Relaxed surfaces of Be3ZnTe4 (P-43m)

Miller indices refer to the conventional cell with roughly a = 5.8 Å. A slab's termination, or an adsorbate's site, needn't be the most stable one. Unless it was free, the lattice is the bulk crystal's, which may come from another functional.

A (110) slab (9 Be, 12 Te and 3 Zn atoms), relaxed in r2SCAN with the first 8 atoms held:
24
Lattice="5.7775 0 0 0 8.1706 0 0 0 24.5509" pbc="T T F"
Be 0 0 11.215
Te 4.278 1.965 11.215
Zn 0 4.085 11.215
Te 4.278 6.206 11.215
Te 1.499 0 13.18
Be 2.889 2.043 13.258
Te 1.499 4.085 13.336
Be 2.889 6.128 13.258
Te 4.164 2.154 7.018
Te 4.164 6.017 7.018
Zn 5.389 0 7.581
Be 5.376 4.085 7.665
Be 2.913 2.043 9.131
Te 1.514 4.085 9.088
Be 2.913 6.128 9.131
Te 1.531 0 9.26
Te 4.309 2.113 15.273
Be 0.006 4.085 15.336
Te 4.309 6.057 15.273
Zn 0.087 0 15.419
Be 2.512 2.07 16.841
Be 2.512 6.101 16.841
Te 1.334 4.085 17.412
Te 1.562 0 17.598

A (100) slab (9 Be, 12 Te and 3 Zn atoms), relaxed in r2SCAN:
24
Lattice="5.7775 0 0 0 5.7775 0 0 0 31.5924" pbc="T T F"
Be 2.889 0 8.438
Te 4.354 1.668 8.443
Te 1.423 4.109 8.443
Zn 0 0 9.948
Be 2.889 2.889 10.057
Te 1.49 1.482 11.525
Te 4.288 4.296 11.525
Be 2.889 0 12.915
Be 0 2.889 12.909
Te 4.276 1.505 14.298
Te 1.502 4.273 14.298
Zn 0 0 15.796
Be 2.889 2.889 15.796
Te 1.505 1.502 17.294
Te 4.273 4.276 17.294
Be 2.889 0 18.684
Be 0 2.889 18.677
Te 4.296 1.49 20.067
Te 1.482 4.288 20.067
Be 2.889 2.889 21.536
Zn 0 0 21.645
Te 1.668 1.423 23.15
Te 4.109 4.354 23.15
Be 0 2.889 23.154

A (331) slab (24 Be, 32 Te and 8 Zn atoms), relaxed in r2SCAN with the first 27 atoms held:
64
Lattice="8.1706 0 0 4.0853 17.8073 0 0 0 23.9324" pbc="T T F"
Te 2.12 2.29 9.831
Te 6.05 2.29 9.831
Te 4.085 11.282 9.932
Be 4.085 3.749 10.175
Zn 8.171 3.749 10.175
Be 6.128 12.653 10.175
Be 10.213 12.653 10.175
Te 8.171 16.941 11.106
Te 2.12 7.913 11.157
Te 6.05 7.913 11.157
Te 4.085 16.906 11.258
Be 2.043 0.469 11.501
Be 6.128 0.469 11.501
Be 4.085 9.372 11.501
Zn 8.171 9.372 11.501
Te 4.085 4.757 12.432
Te 6.05 13.536 12.482
Te 10.291 13.536 12.482
Te 8.171 4.722 12.583
Be 2.043 6.092 12.826
Be 6.128 6.092 12.826
Be 4.085 14.996 12.826
Zn 8.171 14.996 12.826
Te 1.965 1.352 13.808
Te 6.206 1.352 13.808
Te 4.085 10.381 13.757
Te 8.171 10.345 13.908
Te 8.171 0.054 7.032
Te 6.251 8.69 7.102
Te 10.09 8.69 7.102
Te 8.171 17.607 7.161
Be 2.066 0.801 7.937
Be 6.105 0.801 7.937
Zn 4.085 9.714 7.877
Be 8.171 9.713 8.002
Te 8.171 5.594 8.411
Te 4.085 5.502 8.501
Te 6.215 14.345 8.482
Te 10.126 14.345 8.482
Zn 4.085 15.789 8.7
Be 2.047 6.842 8.752
Be 6.123 6.842 8.752
Be 8.171 15.722 8.781
Te 8.171 11.323 9.819
Be 8.171 2.816 14.189
Zn 4.085 2.872 14.24
Be 6.12 11.74 14.181
Be 10.221 11.74 14.181
Be 8.171 8.244 14.944
Zn 4.085 8.254 15.049
Be 6.133 17.148 14.962
Be 10.208 17.148 14.962
Te 4.085 15.98 15.208
Te 1.94 6.928 15.274
Te 6.23 6.928 15.274
Te 8.171 16.035 15.515
Be 8.171 13.742 16.225
Be 2.009 4.772 16.31
Be 6.162 4.772 16.31
Zn 4.085 13.673 16.321
Te 8.171 3.524 16.587
Te 6.255 12.419 16.577
Te 10.086 12.419 16.577
Te 4.085 3.719 16.795

A (310) slab (18 Be, 24 Te and 6 Zn atoms), relaxed in r2SCAN with the first 24 atoms held:
48
Lattice="5.7775 0 0 0 18.2699 0 0 0 27.9624" pbc="T T F"
Te 1.499 15.564 11.628
Zn 0 1.827 11.697
Be 0 10.962 11.697
Te 1.499 6.36 11.767
Te 4.278 3.723 12.646
Be 2.889 8.221 12.611
Te 4.278 12.719 12.576
Be 2.889 17.356 12.611
Be 0 5.481 13.524
Te 1.499 10.083 13.455
Zn 0 14.616 13.524
Te 1.499 0.879 13.594
Be 2.889 2.74 14.438
Te 4.278 7.239 14.403
Be 2.889 11.875 14.438
Te 4.278 16.512 14.473
Te 1.499 4.602 15.282
Be 0 0 15.351
Zn 0 9.135 15.351
Te 1.499 13.668 15.421
Te 4.278 1.758 16.23
Be 2.889 6.394 16.265
Te 4.278 11.031 16.3
Be 2.889 15.529 16.265
Te 1.214 17.454 8.056
Te 4.305 14.523 8.917
Be 2.53 15.948 9.191
Be 2.354 0.738 9.48
Te 1.43 2.883 9.693
Te 1.301 11.973 9.802
Be 5.614 16.397 9.824
Be 2.887 10.455 10.252
Be 2.912 13.632 10.748
Te 4.479 8.994 10.808
Te 4.224 18.195 10.779
Be 2.524 4.341 11.216
Zn 5.421 3.897 16.833
Te 1.7 17.591 17.111
Be 5.74 12.819 17.191
Te 1.438 8.183 17.289
Zn 0.004 16.147 18.01
Be 2.791 10.102 18.1
Te 4.1 14.424 18.176
Te 4.084 5.51 18.255
Be 5.263 7.51 18.527
Te 1.559 12.07 18.997
Zn 5.621 10.588 19.832
Te 3.931 8.867 20.025
